Relaxed point defects in La2CdPdO6 (P21/c)

Each is one defect in a periodic cell, named by the atoms that it adds and removes. Nearby atoms may have rearranged, and its site needn't be the most stable one. Unless it was free, the lattice is the bulk crystal's, which may come from another functional.

O in place of one Pd atom (Cd8La16O49Pd7, charge -3, atomic moments summing to 0.9 μB), loosely relaxed in r2SCAN:
80
Lattice="-11.2914 0 -0.0179 -5.6328 5.9394 8.0776 5.6328 5.9394 -8.0776" pbc="T T T"
Cd 0.005 5.921 -8.016
O -6.258 6.174 -6.146
La 2.902 5.572 -6.025
La -2.936 5.685 -6.036
O -0.629 6.197 -5.903
O -4.362 4.328 -4.588
O 0.854 4.168 -4.503
O 1.694 7.024 -4.519
O -3.796 7.102 -4.432
O -5.687 4.019 -4.249
Pd 0.053 5.954 -4.02
O -7.643 4.854 -3.755
O -1.629 4.903 -3.55
O -0.773 7.746 -3.605
O -6.699 7.937 -3.564
O 0.805 5.696 -2.169
La -3.155 6.186 -2.178
La -8.083 6.398 -2.172
La -0.113 3.426 -2.003
O -5.322 5.669 -1.957
La -5.695 9.314 -2.049
La -0.111 9.282 -1.965
O -3.499 2.844 -1.942
La -5.831 3.375 -1.899
O -3.396 8.599 -1.91
O -9.121 8.67 -1.873
O -9.18 2.634 -1.844
O -1.269 1.885 -0.599
O -7.577 4.662 -0.495
O -1.872 4.736 -0.506
O -7.43 10.599 -0.541
O -1.838 10.59 -0.521
O -6.877 1.849 -0.36
O -6.788 7.87 -0.406
O -1.091 7.873 -0.306
Cd 0.014 0.097 -0.111
Cd 0.034 5.95 -0.105
Pd -8.528 2.974 0.036
Pd -2.833 3.001 -0.033
Pd -8.448 8.942 -0.004
Pd -2.813 8.881 -0.016
Cd -5.738 5.897 0.161
O -4.472 9.964 0.336
O -3.811 1.279 0.442
O -10.1 10.04 0.364
O -9.476 1.29 0.544
O -10.189 4.022 0.514
O -4.469 4.06 0.471
O -3.82 7.188 0.469
O -9.46 7.272 0.54
O -2.194 3.194 1.863
O -7.776 3.288 1.876
La -11.2 8.557 1.883
O -2.252 9.109 1.889
O -7.78 9.258 1.875
La -5.487 2.564 2.047
La -8.721 5.53 2.019
La -2.817 5.572 1.966
La -5.502 8.556 1.953
O -11.806 6.218 2.108
O -6.428 6.272 2.205
La -11.196 2.374 2.321
O -4.63 4.316 3.443
O -4.039 7.039 3.491
O -10.243 4.294 3.638
O -9.612 7.058 3.672
Cd -8.33 2.978 4.043
Pd -11.29 5.992 4.05
Pd -5.646 5.955 4.028
Cd -8.314 8.857 3.994
Cd -2.884 3.064 4.062
Cd -2.902 8.865 4.066
O -12.975 4.956 4.368
O -7.263 4.867 4.539
O -12.372 7.606 4.603
O -6.605 7.612 4.626
O -4.932 5.656 5.883
O -10.73 5.764 5.963
La -13.949 6.31 6.068
La -8.403 6.356 6.062

La in place of one O atom (Cd8La17O47Pd8, charge +1), loosely relaxed in r2SCAN:
80
Lattice="-11.2914 0 -0.0179 -5.6328 5.9394 8.0776 5.6328 5.9394 -8.0776" pbc="T T T"
La -2.917 5.226 -6.099
La 2.632 5.544 -6.038
O -6.352 6.153 -5.965
O -0.653 6.278 -5.914
O -4.719 4.222 -4.577
O 0.869 4.268 -4.592
O -3.999 7.003 -4.548
O 1.633 7.088 -4.432
Pd -5.643 5.913 -4.1
Cd -2.949 3.022 -4.024
Pd -0.031 5.972 -4.033
Cd 2.654 3.026 -3.862
O -7.448 4.865 -3.948
O -1.712 4.876 -3.702
O -6.582 7.717 -3.669
O -0.995 7.676 -3.517
La -8.308 6.465 -2.361
O -4.89 5.618 -2.275
La -0.409 3.303 -2.235
O 0.683 5.544 -2.087
La -2.747 6.429 -2.117
La -5.595 3.184 -2.034
O -3.391 8.835 -2.035
La -0.124 9.308 -1.992
La -5.733 9.376 -1.999
O -9.49 2.65 -1.877
O -3.18 2.68 -1.871
O -9.114 8.691 -1.913
O -7.206 4.696 -1.168
O -6.769 7.807 -0.559
O -6.784 1.885 -0.499
O -1.753 4.733 -0.524
O -1.253 7.885 -0.426
O -7.5 10.445 -0.329
O -1.824 10.629 -0.341
O -0.937 2.08 -0.203
La -8.962 4.046 -0.221
Cd -5.682 5.904 -0.157
Pd -2.908 8.951 -0.081
Cd -5.683 0.099 -0.014
Pd -2.709 3.039 0.039
Cd -0.075 6.115 0.012
Pd -8.472 8.686 -0.021
Cd -11.308 11.84 0.031
O -9.21 6.663 0.242
O -4.541 10.085 0.235
O -4.419 4.07 0.338
O -3.898 7.249 0.254
O -9.352 0.7 0.404
O -3.707 1.314 0.472
O -10.187 9.666 0.455
Pd -8.34 2.132 1.394
O -7.479 3.96 1.814
O -2.251 3.373 1.95
La -3.06 5.696 1.944
La -5.432 8.566 1.883
O -7.843 8.71 1.903
O -2.612 9.04 1.897
La -5.444 2.688 1.997
O -12.074 6.307 2.113
O -5.926 6.25 2.071
La -11.577 8.689 2.083
La -11.359 2.508 2.204
La -8.261 6.13 2.471
O -10.247 4.458 3.266
O -9.956 7.338 3.52
O -4.612 4.307 3.56
O -4.01 7.063 3.648
Cd -8.458 3.083 3.883
Pd -11.375 6.025 3.983
Cd -14.122 3.138 4.061
Pd -5.61 5.95 4.055
O -6.858 7.505 4.418
O -12.854 4.828 4.613
O -7.267 4.879 4.557
O -12.45 7.659 4.571
O -10.637 5.805 5.851
O -5.097 5.707 5.972
La -8.383 6.225 6.216
La -14.056 6.391 6.188

La in place of one O atom (Cd8La17O47Pd8, charge +3), loosely relaxed in r2SCAN:
80
Lattice="-11.2914 0 -0.0179 -5.6328 5.9394 8.0776 5.6328 5.9394 -8.0776" pbc="T T T"
La -2.693 5.649 -5.959
La 2.416 5.707 -6.032
O -0.42 6.276 -5.943
O -6.502 6.579 -5.937
O -4.784 4.324 -4.815
O -4.11 7.13 -4.726
O 0.955 4.28 -4.49
O 1.638 7.101 -4.345
Cd -2.954 3.05 -4.076
Pd -5.694 6.049 -4.104
Cd -2.729 8.844 -4.128
Cd -8.486 3.042 -3.986
Pd 0.006 6.018 -4.007
Cd -8.513 8.933 -3.971
O -1.723 4.969 -3.732
O -7.306 4.897 -3.556
O -0.959 7.678 -3.492
O -6.617 7.699 -3.432
O -4.877 5.719 -2.322
La -0.241 3.471 -2.248
O 0.597 5.725 -2.108
O -3.548 2.7 -1.999
La -5.83 3.431 -1.997
La -8.379 6.412 -1.977
La -2.644 6.409 -1.975
O -9.384 2.348 -1.862
O -3.267 8.769 -1.919
La -5.6 9.256 -1.857
La -0.093 9.357 -1.947
O -9.091 8.794 -1.839
O -6.923 1.787 -0.686
O -1.398 1.837 -0.667
O -1.858 4.673 -0.589
O -7.437 4.932 -0.489
O -7.41 10.66 -0.499
O -1.714 10.661 -0.473
La -10.785 0.919 -0.253
O -1.078 7.847 -0.259
O -6.834 7.949 -0.283
Cd -5.6 6.07 -0.201
Cd -5.642 0.11 -0.079
Pd -2.928 3.01 -0.115
Pd -8.58 2.718 -0.038
Cd -11.193 5.721 -0.006
Pd -2.75 8.977 0.011
Pd -8.464 9.052 0.036
O -4.523 4.138 0.283
O -9.938 10.472 0.292
O -10.396 3.546 0.379
O -3.823 7.313 0.382
O -4.431 10.065 0.407
O -3.946 1.411 0.502
O -9.459 7.226 0.527
Cd -11.776 10.565 1.387
O -7.78 3.081 1.802
O -2.46 3.276 1.845
La -8.274 5.474 1.875
La -3.011 5.614 1.871
O -2.136 9.229 1.929
O -7.835 9.285 1.928
La -5.477 2.756 2.018
La -5.554 8.546 1.997
O -11.838 5.798 2.124
O -6.03 6.139 2.055
La -11.084 8.013 2.124
La -11.492 3.018 2.41
O -4.485 4.365 3.524
O -9.975 4.319 3.591
O -9.506 6.954 3.58
O -3.864 7.071 3.559
Pd -11.127 5.839 4.039
Pd -5.532 5.996 3.98
O -7.133 4.837 4.335
O -12.625 4.577 4.426
O -12.226 7.568 4.395
O -6.613 7.69 4.358
La -13.798 6.195 5.746
O -10.597 5.674 5.925
O -5.001 5.744 5.884
La -8.305 6.264 5.88

La in place of one O atom (Cd8La17O47Pd8, charge +5), loosely relaxed in r2SCAN:
80
Lattice="-11.2914 0 -0.0179 -5.6328 5.9394 8.0776 5.6328 5.9394 -8.0776" pbc="T T T"
La 2.437 5.714 -6.051
O -6.462 6.579 -5.959
La -2.694 5.578 -5.892
O -0.447 6.304 -5.944
O -4.103 7.141 -4.75
O -4.781 4.288 -4.747
O 0.954 4.283 -4.497
O 1.652 7.074 -4.326
Pd -5.701 6.066 -4.109
Cd -8.496 3.055 -3.98
Pd 0.001 6.016 -4.014
Cd 2.733 8.953 -3.946
O -1.725 4.957 -3.717
O -7.309 4.916 -3.579
O -6.641 7.719 -3.489
O -0.975 7.668 -3.493
La -0.268 3.471 -2.253
O -4.96 5.752 -2.281
La -5.698 3.379 -2.123
O 0.604 5.709 -2.125
La -8.403 6.421 -2.055
O -3.439 2.726 -2.021
La -2.671 6.407 -1.955
La -0.139 9.35 -1.957
O -3.229 8.786 -1.923
La -5.584 9.234 -1.88
O -9.325 2.388 -1.793
O -9.152 8.747 -1.836
O -6.89 1.886 -0.637
O -1.335 1.873 -0.585
O -1.836 4.681 -0.556
O -7.402 10.61 -0.566
O -7.51 4.696 -0.503
O -6.891 7.839 -0.378
O -1.684 10.674 -0.434
O -1.078 7.839 -0.251
La -10.792 0.86 -0.246
Cd -5.644 6.019 -0.172
Cd -5.688 0.089 -0.055
Pd -8.451 3.013 -0.11
Pd -2.908 3.016 -0.111
Cd -11.178 5.762 -0.024
Pd -8.472 9.013 0.019
Pd -2.743 8.979 0.014
O -4.519 4.136 0.244
O -9.907 10.468 0.324
O -3.932 1.383 0.432
O -10.271 3.639 0.396
O -3.831 7.313 0.361
O -4.423 10.072 0.389
O -9.462 7.229 0.57
Cd -11.75 10.537 1.437
O -7.767 3.223 1.764
O -2.509 3.257 1.854
La -3.01 5.616 1.866
O -7.784 9.239 1.89
O -2.146 9.224 1.938
La -5.454 2.756 1.973
La -8.313 5.579 2.044
O -6.044 6.16 2.04
La -5.498 8.554 1.984
O -11.828 5.757 2.123
La -11.146 7.979 2.127
La -11.52 3.037 2.391
O -4.519 4.367 3.509
O -9.548 6.958 3.642
O -3.863 7.061 3.583
O -10.009 4.288 3.655
Cd -8.353 2.899 3.929
Cd -8.527 8.926 3.948
Pd -5.547 6.001 3.976
Pd -11.154 5.823 4.054
O -7.179 4.88 4.338
O -12.649 4.563 4.409
O -12.256 7.553 4.389
O -6.613 7.68 4.372
La -13.788 6.171 5.716
O -10.651 5.703 5.946
O -5.014 5.783 5.879
La -8.34 6.255 5.96

La in place of one O atom (Cd8La17O47Pd8, charge -1), loosely relaxed in r2SCAN:
80
Lattice="-11.2914 0 -0.0179 -5.6328 5.9394 8.0776 5.6328 5.9394 -8.0776" pbc="T T T"
La -2.756 5.31 -6.297
O -0.479 6.195 -6.093
La 2.592 5.575 -6.032
O -6.401 6.105 -5.971
O -4.779 4.165 -4.538
O 0.953 4.293 -4.502
O -3.82 6.704 -4.471
O 1.631 7.118 -4.463
Pd -5.644 5.907 -4.101
Pd -0.04 6.023 -4.135
Cd -8.531 3.035 -3.919
O -7.455 4.948 -3.856
O -1.677 4.859 -3.865
O -1.036 7.731 -3.76
O -6.482 7.746 -3.671
O -4.844 5.673 -2.282
La -2.674 6.438 -2.259
La -0.318 3.491 -2.223
O 0.354 5.847 -2.177
La -5.576 3.316 -2.115
La -8.519 6.226 -2.115
La -0.128 9.281 -2.071
O -9.496 2.667 -2.003
O -3.18 2.815 -1.946
O -9.183 8.593 -1.931
O -3.629 8.629 -1.888
La -6.032 9.298 -1.771
O -7.12 4.648 -1.093
O -6.735 1.931 -0.574
O -1.837 4.779 -0.513
O -7.035 7.596 -0.48
O -1.264 7.888 -0.47
O -7.363 10.874 -0.546
O -1.864 10.621 -0.423
O -0.975 2.07 -0.308
Cd -5.607 5.931 -0.191
Pd -2.723 3.064 -0.007
La -8.557 3.218 0.027
Pd -8.658 8.665 0.011
Pd -2.951 8.943 -0.04
Cd -11.239 11.842 0.027
O -9.4 5.46 0.121
Cd -0.127 6.038 0.108
O -4.422 4.065 0.35
O -4.605 10.028 0.303
O -3.651 1.309 0.395
O -3.958 7.305 0.443
O -10.226 9.865 0.43
O -9.556 1.152 0.75
O -2.258 3.303 1.917
La -3.096 5.624 1.941
O -7.84 8.77 1.865
O -2.56 9.153 1.919
La -5.432 2.646 2.012
O -7.39 3.875 1.957
La -8.283 6.098 2.047
La -5.434 8.576 2.047
La -11.553 8.767 2.003
La -11.355 2.44 2.137
O -5.918 6.247 2.096
O -12.217 6.442 2.115
Pd -8.356 2.208 2.746
O -10.365 4.552 2.913
O -9.908 7.278 3.278
O -4.584 4.289 3.613
O -3.924 7.03 3.643
Pd -11.35 6.038 3.86
Cd -8.566 8.922 3.949
Cd -14.073 3.014 4.074
Pd -5.565 5.984 4.064
O -6.671 7.649 4.432
Cd -9.05 3.918 4.485
O -12.833 4.806 4.539
O -7.211 4.989 4.624
O -12.373 7.678 4.572
O -10.337 5.61 5.608
O -5.045 5.695 5.987
La -14.008 6.36 5.968
La -8.136 6.451 6.243
Cd -11.139 6.115 7.824

La in place of one O atom (Cd8La17O47Pd8, charge +2, atomic moments summing to 0.9 μB), loosely relaxed in r2SCAN:
80
Lattice="-11.2914 0 -0.0179 -5.6328 5.9394 8.0776 5.6328 5.9394 -8.0776" pbc="T T T"
Cd -5.677 5.96 -8
La -2.885 5.107 -6.125
La 2.624 5.552 -6.056
O -6.394 6.27 -5.97
O -0.656 6.29 -5.896
O -3.802 7.429 -5.256
O -4.676 4.248 -4.624
O 0.838 4.259 -4.594
O 1.627 7.079 -4.431
Pd -5.597 5.973 -4.152
Cd -2.934 3.023 -4.016
O -7.461 4.838 -3.988
Pd -0.033 5.967 -4.013
Cd 2.618 3.046 -3.845
O -1.728 4.897 -3.68
O -6.539 7.779 -3.681
O -0.981 7.668 -3.458
La -8.265 6.463 -2.409
O -4.798 5.658 -2.337
La -0.418 3.296 -2.211
O 0.689 5.532 -2.073
La -5.58 3.234 -2.048
La -2.667 6.407 -2.001
O -3.396 8.794 -2.009
La -5.719 9.392 -1.988
O -9.505 2.647 -1.85
O -3.184 2.707 -1.871
O -9.132 8.652 -1.889
La -0.122 9.321 -1.929
O -7.159 4.722 -1.189
O -6.759 7.772 -0.61
O -6.966 1.969 -0.385
O -1.752 4.736 -0.43
O -1.243 7.885 -0.369
O -7.452 10.374 -0.351
O -1.831 10.641 -0.321
O -0.976 2.095 -0.189
La -8.913 4.063 -0.249
Cd -5.627 5.933 -0.191
Pd -2.909 8.954 -0.054
Cd -5.745 0.113 0.009
Pd -2.763 3.037 0.045
Cd -0.028 6.133 0.029
Pd -8.449 8.632 -0.022
O -9.159 6.606 0.236
O -4.544 10.082 0.244
O -9.228 0.483 0.25
O -4.478 4.05 0.305
O -3.87 7.238 0.301
O -3.785 1.323 0.438
O -10.167 9.605 0.484
Pd -8.305 1.915 1.184
O -7.616 3.722 1.857
La -5.413 8.534 1.899
O -7.815 8.636 1.9
O -2.63 9.049 1.915
O -2.437 3.332 1.981
La -3.044 5.686 1.98
La -5.416 2.697 2.057
O -5.943 6.181 2.084
O -12.033 6.272 2.126
La -11.596 8.697 2.123
La -11.478 2.673 2.214
La -8.27 6.099 2.495
O -10.229 4.489 3.358
O -4.63 4.305 3.631
O -9.924 7.329 3.568
O -3.996 7.039 3.69
Cd -8.413 3.095 3.957
Pd -11.367 6.049 4.007
Cd -14.15 3.13 4.122
Pd -5.625 5.952 4.084
O -6.852 7.517 4.424
O -12.865 4.838 4.542
O -7.283 4.91 4.567
O -12.441 7.702 4.564
O -10.71 5.878 5.914
O -5.129 5.729 6.005
La -14.087 6.359 6.065
La -8.414 6.241 6.234

La in place of one O atom (Cd8La17O47Pd8, charge +4, atomic moments summing to 0.9 μB), loosely relaxed in r2SCAN:
80
Lattice="-11.2914 0 -0.0179 -5.6328 5.9394 8.0776 5.6328 5.9394 -8.0776" pbc="T T T"
La 2.442 5.708 -6.044
O -6.465 6.579 -5.959
La -2.697 5.613 -5.904
O -0.441 6.296 -5.943
O -4.786 4.297 -4.771
O -4.103 7.137 -4.725
O 0.952 4.284 -4.504
O 1.645 7.084 -4.34
Pd -5.702 6.061 -4.109
Cd -2.718 8.838 -4.141
Cd -8.501 3.053 -3.976
Pd 0.002 6.016 -4.012
Cd 2.738 8.951 -3.937
O -1.726 4.96 -3.718
O -7.313 4.913 -3.585
O -6.639 7.715 -3.478
O -0.973 7.663 -3.479
La -0.259 3.478 -2.254
O -4.946 5.749 -2.288
La -5.747 3.398 -2.083
O 0.606 5.715 -2.123
O -3.467 2.727 -2.021
La -8.392 6.414 -2.029
La -2.673 6.402 -1.955
La -0.136 9.355 -1.957
O -3.235 8.774 -1.916
La -5.583 9.237 -1.881
O -9.35 2.384 -1.829
O -9.148 8.76 -1.831
O -6.888 1.841 -0.668
O -1.345 1.86 -0.607
O -1.841 4.683 -0.558
O -7.389 10.612 -0.569
O -7.519 4.788 -0.514
O -6.875 7.874 -0.357
O -1.701 10.661 -0.447
La -10.75 0.918 -0.256
Cd -5.652 6.02 -0.17
O -1.073 7.843 -0.243
Cd -5.672 0.086 -0.059
Pd -8.486 2.895 -0.071
Pd -2.91 3.012 -0.115
Cd -11.169 5.748 -0.017
Pd -8.465 9.033 0.021
Pd -2.745 8.973 0.019
O -4.521 4.132 0.246
O -9.887 10.508 0.315
O -3.922 1.378 0.44
O -10.305 3.619 0.416
O -3.832 7.305 0.368
O -4.424 10.064 0.397
O -9.463 7.241 0.569
Cd -11.741 10.555 1.394
O -7.748 3.166 1.792
O -2.507 3.258 1.854
La -3.012 5.613 1.868
O -2.135 9.234 1.938
O -7.787 9.271 1.896
La -5.452 2.749 1.979
La -8.318 5.522 1.982
O -6.06 6.155 2.05
La -5.515 8.547 1.984
O -11.835 5.767 2.125
La -11.138 7.993 2.132
La -11.522 3.031 2.392
O -4.517 4.367 3.511
O -9.532 6.946 3.617
O -3.868 7.064 3.569
O -10.012 4.281 3.652
Pd -5.549 6.001 3.98
Cd -8.543 8.936 3.951
Pd -11.146 5.824 4.051
O -7.171 4.872 4.346
O -12.651 4.573 4.414
O -12.244 7.557 4.387
O -6.612 7.687 4.373
La -13.789 6.189 5.73
O -10.629 5.691 5.939
O -5.012 5.769 5.885
La -8.328 6.267 5.944

La in place of one Cd atom (Cd7La17O48Pd8, charge +1), loosely relaxed in r2SCAN:
80
Lattice="-11.2914 0 -0.0179 -5.6328 5.9394 8.0776 5.6328 5.9394 -8.0776" pbc="T T T"
La -2.85 5.582 -5.975
La 2.627 5.562 -6.008
O -6.327 6.224 -5.889
O -0.575 6.183 -5.94
O -4.661 4.263 -4.552
O 0.988 4.243 -4.512
O -4.032 7.044 -4.468
O 1.626 7.048 -4.428
Cd -8.474 8.909 -4.054
Pd -0.007 5.941 -4.033
Pd -5.673 5.951 -4.03
Cd -2.83 8.906 -4.049
O -7.316 4.851 -3.621
O -1.664 4.858 -3.646
O -1.036 7.606 -3.571
O -6.661 7.642 -3.531
O -5.036 5.693 -2.147
O 0.608 5.712 -2.138
La -0.084 9.179 -2.095
La -5.752 3.357 -2.025
La -0.099 3.368 -2.047
La -8.365 6.312 -2.026
La -2.748 6.301 -2.018
La -5.759 9.255 -1.99
O -9.102 2.694 -1.899
O -3.461 2.709 -1.918
O -3.458 8.648 -1.904
O -9.086 8.651 -1.889
O -1.219 1.905 -0.451
O -7.476 4.664 -0.51
O -1.823 4.66 -0.521
O -7.461 10.592 -0.511
O -1.85 10.567 -0.542
O -6.814 1.886 -0.437
O -6.815 7.812 -0.412
O -1.177 7.82 -0.447
Pd -8.459 2.973 -0.006
Pd -2.838 2.978 -0.029
Cd -11.29 5.937 -0.017
Cd -5.644 5.939 -0.01
Pd -8.453 8.897 0.009
Pd -2.827 8.902 -0.014
La 0 11.876 0.001
O -10.116 4.047 0.423
O -4.478 4.061 0.389
O -10.067 9.974 0.438
O -4.47 9.993 0.42
O -9.429 1.298 0.506
O -3.824 1.282 0.493
O -9.468 7.217 0.507
O -3.816 7.217 0.498
O -7.832 3.222 1.885
O -2.21 3.224 1.872
O -7.826 9.166 1.898
O -2.18 9.185 1.878
La -5.531 2.618 1.969
La -8.539 5.571 1.999
La -2.923 5.566 2.007
La -11.184 8.505 2.028
La -5.535 8.522 2.007
La -11.211 2.699 2.081
O -11.898 6.163 2.122
O -6.252 6.185 2.127
O -4.628 4.234 3.508
O -10.253 4.27 3.551
O -9.624 7.016 3.628
O -3.974 7.026 3.602
Pd -11.283 5.934 4.016
Pd -5.616 5.924 4.01
Cd -14.104 8.906 4.019
Cd -8.46 8.908 4.029
O -12.914 4.827 4.413
O -7.26 4.832 4.44
O -12.275 7.633 4.498
O -6.627 7.612 4.531
O -10.709 5.69 5.921
O -4.964 5.653 5.87
La -13.916 6.313 5.993
La -8.436 6.293 5.952
Cd -11.276 5.938 8.067

La in place of one Pd atom (Cd8La17O48Pd7, charge -1), loosely relaxed in r2SCAN:
80
Lattice="-11.2914 0 -0.0179 -5.6328 5.9394 8.0776 5.6328 5.9394 -8.0776" pbc="T T T"
La -2.84 5.574 -6.182
La 2.577 5.572 -6.082
O -6.56 6.38 -6.149
O -0.543 6.158 -5.965
O -4.485 4.117 -4.831
O -3.88 7.189 -4.794
O 0.921 4.203 -4.498
O 1.628 7.029 -4.436
La -5.647 5.946 -4.042
Pd -0.02 5.939 -4.043
Cd -8.475 8.917 -4.028
O -1.671 4.862 -3.644
O -0.965 7.671 -3.583
O -7.489 4.746 -3.413
O -6.827 7.761 -3.259
La -0.087 3.337 -2.092
O 0.508 5.725 -2.121
La -2.582 6.302 -1.963
La -5.782 9.322 -1.97
La -0.113 9.299 -2.018
O -9.107 2.701 -1.902
O -3.458 2.701 -1.896
La -5.753 3.261 -1.893
O -4.74 5.488 -1.947
La -8.478 6.307 -1.94
O -3.494 8.58 -1.889
O -9.172 8.671 -1.867
O -1.867 10.572 -0.611
O -1.188 1.924 -0.545
O -1.785 4.63 -0.471
O -7.486 10.62 -0.497
O -6.854 1.831 -0.383
O -7.433 4.67 -0.441
O -1.17 7.82 -0.412
O -6.792 7.824 -0.345
Pd -8.463 2.971 -0.022
Pd -2.82 2.966 0.003
Cd -11.305 5.928 0.033
Cd -5.569 5.938 -0.01
Pd -8.468 8.909 -0.012
Pd -2.824 8.907 -0.007
Cd -0.086 11.87 0.004
O -10.07 4.11 0.344
O -10.142 9.997 0.326
O -9.493 1.262 0.371
O -4.475 9.995 0.406
O -3.85 1.301 0.481
O -4.451 4.013 0.542
O -9.449 7.199 0.473
O -3.775 7.235 0.592
O -7.77 9.148 1.844
La -11.17 2.667 1.855
O -7.82 3.249 1.859
O -2.184 3.233 1.899
La -11.159 8.498 1.943
O -2.16 9.228 1.871
La -8.493 5.565 2.023
La -5.537 8.515 2.004
La -5.557 2.602 2.08
La -2.935 5.537 2.086
O -6.188 6.147 2.121
O -11.934 6.179 2.143
O -10.318 4.245 3.499
O -4.637 4.236 3.619
O -9.601 6.968 3.611
O -3.973 7.015 3.688
Cd -8.486 2.982 4.042
Pd -11.285 5.941 4.026
Pd -5.641 5.938 4.035
Cd -8.461 8.903 4.005
Cd -2.801 8.888 4.017
O -12.969 4.915 4.442
O -7.31 4.86 4.379
O -12.251 7.644 4.547
O -6.646 7.639 4.454
O -10.636 5.706 5.91
O -5.096 5.729 5.948
La -14.08 6.314 6.034
La -8.341 6.336 5.988
Cd -11.257 5.949 8.028

Cd in place of one O atom (Cd9La16O47Pd8, charge +2), loosely relaxed in r2SCAN:
80
Lattice="-11.2914 0 -0.0179 -5.6328 5.9394 8.0776 5.6328 5.9394 -8.0776" pbc="T T T"
Cd -6.204 5.183 -6.597
La -2.882 5.597 -5.953
La 2.248 5.585 -5.88
O -0.575 6.211 -5.902
O -4.751 4.206 -4.545
O 0.856 4.221 -4.448
O -4.025 7.024 -4.408
O 1.501 7.144 -4.338
Pd -5.74 5.973 -4.163
Cd -8.502 2.98 -3.998
Pd -0.095 5.979 -3.958
O -7.5 4.993 -3.837
O -6.677 7.713 -3.724
O -1.748 4.883 -3.582
O -1.086 7.609 -3.419
O 0.617 5.727 -2.112
La -8.349 6.349 -2.061
La -5.681 3.413 -2.041
La -0.209 3.45 -2.038
O -5.165 5.775 -2.041
La -2.895 6.356 -1.979
La -5.717 9.199 -2.03
O -3.413 2.673 -1.907
O -9.076 8.654 -1.87
La -0.095 9.225 -1.892
O -9.257 2.543 -1.848
O -3.383 8.77 -1.844
Cd 0.411 0.54 -0.67
O -7.511 4.599 -0.614
O -6.841 1.889 -0.495
O -1.879 4.696 -0.481
O -7.467 10.596 -0.503
O -6.862 7.852 -0.393
O -1.702 10.694 -0.373
O -1.125 1.945 -0.272
O -1.16 7.852 -0.252
Cd -5.688 0.019 -0.013
Pd -8.499 2.956 -0.012
Pd -2.84 2.971 0.004
Cd -0.011 5.931 -0.029
Pd -8.491 8.941 0.024
Cd -5.725 5.926 0.056
Pd -2.777 8.991 0.075
O -4.495 4.05 0.309
O -10.181 10.07 0.418
O -3.85 1.293 0.518
O -10.107 4.076 0.451
O -9.479 7.231 0.51
O -3.835 7.305 0.47
O -4.461 10.057 0.492
O -9.491 1.349 0.717
La -5.547 2.665 1.949
O -2.263 3.216 1.895
O -7.809 3.254 1.859
La -2.9 5.595 1.925
O -7.876 9.187 1.927
O -2.086 9.324 1.941
La -8.583 5.531 1.982
La -5.579 8.518 1.985
La -11.241 2.714 2.069
O -11.823 6.014 2.132
La -11.088 8.299 2.091
O -6.35 6.234 2.153
O -4.568 4.342 3.294
O -3.994 7.087 3.47
O -10.203 4.227 3.579
O -9.569 6.97 3.65
Cd -8.404 2.969 4.03
Pd -11.221 5.879 4.039
Pd -5.578 5.918 3.982
Cd -8.426 8.865 4.048
Cd -2.897 3.046 4.065
O -12.82 4.753 4.421
O -12.229 7.626 4.456
O -7.149 4.785 4.568
O -6.602 7.53 4.703
O -4.693 5.46 5.692
O -10.692 5.652 5.948
La -13.735 6.285 5.933
La -8.391 6.242 6.077

Cd in place of one O atom (Cd9La16O47Pd8, charge +4), loosely relaxed in r2SCAN:
80
Lattice="-11.2914 0 -0.0179 -5.6328 5.9394 8.0776 5.6328 5.9394 -8.0776" pbc="T T T"
La 2.633 5.518 -6.194
La -2.79 5.521 -6.051
O -0.509 6.192 -6.004
O -6.252 5.769 -5.904
O 1.09 4.261 -4.628
O 1.748 7.003 -4.507
O -4.573 4.104 -4.377
O -3.948 6.893 -4.414
Pd 0.076 5.911 -4.107
Cd -8.469 2.95 -3.966
Pd -5.57 5.754 -3.987
Cd -8.503 8.918 -3.98
O -1.569 4.821 -3.681
O -6.6 7.529 -3.631
O -0.968 7.581 -3.596
O -7.09 4.577 -3.497
O 0.767 5.477 -2.271
La -8.198 6.206 -2.238
La -0.25 9.385 -2.187
La -0.165 3.241 -2.131
O -4.972 5.596 -2.115
La -2.675 6.299 -2.058
La -5.464 3.19 -2.004
O -3.437 8.688 -2.032
La -5.768 9.226 -1.968
O -3.132 2.737 -1.905
O -9.166 2.715 -1.796
O -9.327 8.448 -1.792
Cd -10.799 6.728 -0.658
O -1.266 7.855 -0.566
O -7.463 10.526 -0.601
O -1.587 4.626 -0.488
O -6.923 7.714 -0.539
O -1.844 10.625 -0.514
O -6.811 1.961 -0.297
O -7.787 4.802 -0.318
O -0.956 1.971 -0.166
Cd -5.71 5.882 -0.07
Pd -2.877 8.922 -0.097
Pd -8.452 2.963 0.045
Pd -2.683 2.989 0.034
Pd -8.481 8.885 0.016
Cd -11.246 11.819 -0.03
O -4.514 10.006 0.28
O -3.807 1.336 0.394
O -4.396 4.056 0.369
O -3.872 7.227 0.36
O -9.416 1.259 0.576
O -10.013 10.053 0.553
O -9.517 7.376 0.856
Cd -11.523 4.77 1.141
O -7.678 9.163 1.823
O -7.819 3.316 1.897
O -2.064 3.351 1.93
La -5.418 8.564 1.949
O -2.4 9.108 1.854
La -5.514 2.595 1.992
La -3.136 5.638 2.058
O -6.024 6.177 2.099
La -11.342 8.732 2.056
La -11.25 2.083 2.216
La -8.333 5.752 2.153
O -12.14 6.474 2.254
O -10.408 4.353 3.03
O -4.649 4.225 3.58
O -4.004 7.057 3.724
O -9.673 7.032 3.759
Cd -8.516 2.939 3.921
Cd -8.384 8.857 3.917
Pd -5.627 5.935 4.035
Pd -11.366 5.967 4.026
O -7.328 4.861 4.368
O -12.979 4.825 4.463
O -6.678 7.558 4.461
O -12.322 7.556 4.737
O -10.666 5.595 5.873
O -5.077 5.725 5.937
La -8.42 6.278 6.03
La -14.057 6.277 6.057
Cd -11.307 5.938 7.989
